Relaxed surfaces of ZrHf3N2 (Pm)

Miller indices refer to the conventional cell with roughly a = 5.2 Å, b = 3.2 Å, c = 5.5 Å, beta = 90.2°. A slab's termination, or an adsorbate's site, needn't be the most stable one. Unless it was free, the lattice is the bulk crystal's, which may come from another functional.

A (10-1) slab (6 Hf, 4 N and 2 Zr atoms), relaxed in r2SCAN with the first 6 atoms held:
12
Lattice="3.2463 0 0 0 7.6089 0 0 0 21.8464" pbc="T T F"
Hf 1.623 4.04 6.409
Hf 0 1.714 7.635
N 1.623 0.217 7.735
N 0 3.955 7.82
Zr 0 6.281 7.89
Hf 1.623 3.886 9.327
Hf 1.623 0.403 10.002
Hf 0 5.642 11.449
N 0 0.321 11.515
N 1.623 4.17 11.598
Zr 0 2.594 11.704
Hf 1.623 0.242 12.924

A (10-1) slab with H added as an adsorbate (1 H, 12 Hf, 8 N and 4 Zr atoms), relaxed in r2SCAN with the first 12 atoms held:
25
Lattice="6.4926 0 0 0 7.6089 0 0 0 21.8464" pbc="T T F"
Hf 1.623 4.04 6.409
Hf 4.869 4.04 6.409
Hf 0 1.714 7.635
Hf 3.246 1.714 7.635
N 1.623 0.217 7.735
N 4.869 0.217 7.735
N 0 3.955 7.82
N 3.246 3.955 7.82
Zr 0 6.281 7.89
Zr 3.246 6.281 7.89
Hf 1.623 3.886 9.327
Hf 4.869 3.886 9.327
Hf 1.627 0.398 10.008
Hf 4.865 0.398 10.008
Hf 0 5.626 11.401
N 0 0.313 11.536
N 3.246 0.314 11.52
Hf 3.246 5.643 11.466
N 1.623 4.171 11.594
N 4.87 4.171 11.594
Zr 0 2.605 11.66
Zr 3.246 2.584 11.698
Hf 1.583 0.245 12.961
Hf 4.909 0.245 12.961
H 0 0.124 14.225

A (10-1) slab with H added as an adsorbate (1 H, 12 Hf, 8 N and 4 Zr atoms), relaxed in r2SCAN with the first 12 atoms held:
25
Lattice="6.4926 0 0 0 7.6089 0 0 0 21.8464" pbc="T T F"
Hf 1.623 0.284 6.413
Hf 4.869 0.284 6.413
Zr 0 2.653 7.613
Zr 3.246 2.653 7.613
N 1.623 4.227 7.748
N 4.869 4.227 7.748
N 0 0.38 7.821
N 3.246 0.38 7.821
Hf 0 5.693 7.921
Hf 3.246 5.693 7.921
Hf 1.623 0.484 9.327
Hf 4.869 0.484 9.327
Hf 1.627 3.961 10.01
Hf 4.865 3.961 10.01
Zr 0 6.343 11.419
N 0 4.014 11.539
N 3.246 4.009 11.523
Zr 3.246 6.323 11.486
N 1.624 0.269 11.606
N 4.868 0.269 11.606
Hf 0 1.754 11.652
Hf 3.246 1.773 11.687
Hf 1.584 4.082 12.963
Hf 4.909 4.082 12.963
H 0 4.325 14.212
